Relaxed crystal structures

AgSr2YS4 (Cmmm), relaxed in r2SCAN:
{"group": "Cmmm", "cell": {"a": 11.771, "b": 8.199, "c": 4.122}, "sites": [["Ag", "2a", 0, 0, 0], ["Y", "2b", 0.5, 0, 0], ["Sr", "4f", 0.25, 0.25, 0.5], ["S", "4g", 0.266, 0, 0], ["S", "4j", 0, 0.2643, 0.5]]}

AgCa2YS4 (Cmmm), relaxed in r2SCAN:
{"group": "Cmmm", "cell": {"a": 11.308, "b": 7.914, "c": 4.004}, "sites": [["Ag", "2a", 0, 0, 0], ["Y", "2b", 0.5, 0, 0], ["Ca", "4f", 0.25, 0.25, 0.5], ["S", "4g", 0.2575, 0, 0], ["S", "4j", 0, 0.2595, 0.5]]}

AgCa2LaS4 (Cmmm), relaxed in r2SCAN:
{"group": "Cmmm", "cell": {"a": 11.551, "b": 7.928, "c": 4.13}, "sites": [["Ag", "2a", 0, 0, 0], ["La", "2b", 0.5, 0, 0], ["Ca", "4f", 0.25, 0.25, 0.5], ["S", "4g", 0.2517, 0, 0], ["S", "4j", 0, 0.2479, 0.5]]}

AgCa2YS4 (I4/mmm), relaxed in HSE06:
{"group": "I4/mmm", "cell": {"a": 5.575, "c": 11.545}, "sites": [["Ag", "2a", 0, 0, 0], ["Y", "2b", 0, 0, 0.5], ["Ca", "4d", 0, 0.5, 0.25], ["S", "4c", 0, 0.5, 0], ["S", "4e", 0, 0, 0.2666]]}

AgCa2YS4 (P2/m), relaxed in r2SCAN:
{"group": "P2/m", "cell": {"a": 6.871, "b": 4.004, "c": 6.861, "beta": 109.37}, "sites": [["Ag", "1a", 0, 0, 0], ["Ca", "1e", 0.5, 0.5, 0], ["Y", "1f", 0, 0.5, 0.5], ["Ca", "1g", 0.5, 0, 0.5], ["S", "2m", 0.7554, 0, 0.2598], ["S", "2n", 0.2465, 0.5, 0.2569]]}
